Relaxed structures: Cs2AgAs

In Cs2AgAs, a fraction x of the Cs atoms was replaced by K. Every composition used one cell of 8 atoms with 4 of these sites, and the atoms and the lattice relaxed.

Cs2AgAs (Cmcm), relaxed in PBEsol+D3(BJ) (GPAW):
{"group": "Cmcm", "cell": {"a": 10.759, "b": 7.915, "c": 6.118}, "sites": [["Ag", "4a", 0, 0, 0], ["As", "4c", 0, 0.2508, 0.25], ["Cs", "8g", 0.1723, 0.3554, 0.75]]}

Cs2AgAs (Cmcm), relaxed in r2SCAN+SOC (our DFT code):
{"group": "Cmcm", "cell": {"a": 11.177, "b": 8.184, "c": 6.466}, "sites": [["Ag", "4a", 0, 0, 0], ["As", "4c", 0, 0.2395, 0.25], ["Cs", "8g", 0.1699, 0.353, 0.75]]}

Cs3KAg2As2 (Pm), relaxed in r2SCAN (our DFT code):
{"group": "Pm", "cell": {"a": 6.62, "b": 6.33, "c": 7.056, "beta": 106.68}, "sites": [["Ag", "2c", 0.9978, 0.2526, 0.0066], ["As", "1a", 0.7826, 0, 0.7468], ["As", "1b", 0.2346, 0.5, 0.2579], ["Cs", "1a", 0.5389, 0, 0.1781], ["Cs", "1b", 0.4518, 0.5, 0.8185], ["Cs", "1b", 0.8074, 0.5, 0.4889], ["K", "1a", 0.1892, 0, 0.4968]]}

CsKAgAs (Ama2), relaxed in PBEsol (our DFT code):
{"group": "Ama2", "cell": {"a": 6.181, "b": 8.015, "c": 10.478}, "sites": [["Ag", "4a", 0, 0, 0.9954], ["As", "4b", 0.25, 0.2476, 0.0056], ["Cs", "4b", 0.25, 0.1434, 0.6699], ["K", "4b", 0.25, 0.1485, 0.3291]]}

CsKAgAs (Ama2), relaxed in PBEsol+D3(BJ) (GPAW):
{"group": "Ama2", "cell": {"a": 5.996, "b": 7.859, "c": 10.218}, "sites": [["Ag", "4a", 0, 0, 0.0048], ["As", "4b", 0.25, 0.2448, 0.4951], ["Cs", "4b", 0.25, 0.3575, 0.8283], ["K", "4b", 0.25, 0.3554, 0.1717]]}

CsKAgAs (Ama2), relaxed in r2SCAN+SOC (our DFT code):
{"group": "Ama2", "cell": {"a": 6.286, "b": 8.124, "c": 10.602}, "sites": [["Ag", "4a", 0, 0, 0.0045], ["As", "4b", 0.25, 0.2547, 0.4949], ["Cs", "4b", 0.25, 0.3561, 0.8306], ["K", "4b", 0.25, 0.3513, 0.1699]]}

CsKAgAs (Ama2), relaxed in HSE06 (our DFT code):
{"group": "Ama2", "cell": {"a": 6.361, "b": 8.164, "c": 10.64}, "sites": [["Ag", "4a", 0, 0, 0.0034], ["As", "4b", 0.25, 0.2563, 0.4945], ["Cs", "4b", 0.25, 0.3569, 0.8308], ["K", "4b", 0.25, 0.3536, 0.1713]]}

CsK3Ag2As2 (Pm), relaxed in PBEsol (our DFT code):
{"group": "Pm", "cell": {"a": 6.322, "b": 6.043, "c": 6.649, "beta": 104.77}, "sites": [["Ag", "2c", 0.0037, 0.2487, 0.0015], ["As", "1a", 0.7592, 0, 0.7377], ["As", "1b", 0.2399, 0.5, 0.2691], ["Cs", "1b", 0.4584, 0.5, 0.8163], ["K", "1a", 0.1881, 0, 0.5119], ["K", "1a", 0.5363, 0, 0.178], ["K", "1b", 0.8107, 0.5, 0.4841]]}

CsK3Ag2As2 (Pm), relaxed in HSE06 (our DFT code):
{"group": "Pm", "cell": {"a": 6.431, "b": 6.187, "c": 6.745, "beta": 104.59}, "sites": [["Ag", "2c", 0.0032, 0.2484, 0.0019], ["As", "1a", 0.7626, 0, 0.7403], ["As", "1b", 0.2369, 0.5, 0.2655], ["Cs", "1b", 0.4583, 0.5, 0.8139], ["K", "1a", 0.1892, 0, 0.5134], ["K", "1a", 0.5368, 0, 0.1812], ["K", "1b", 0.8097, 0.5, 0.4818]]}

K2AgAs (Cmcm), relaxed in r2SCAN+SOC (our DFT code):
{"group": "Cmcm", "cell": {"a": 9.987, "b": 7.916, "c": 6.01}, "sites": [["Ag", "4a", 0, 0, 0], ["As", "4c", 0, 0.2589, 0.25], ["K", "8g", 0.1711, 0.3571, 0.75]]}

K2AgAs (Cmcm), relaxed in HSE06 (our DFT code):
{"group": "Cmcm", "cell": {"a": 10.07, "b": 7.947, "c": 6.086}, "sites": [["Ag", "4a", 0, 0, 0], ["As", "4c", 0, 0.257, 0.75], ["K", "8g", 0.1714, 0.358, 0.25]]}
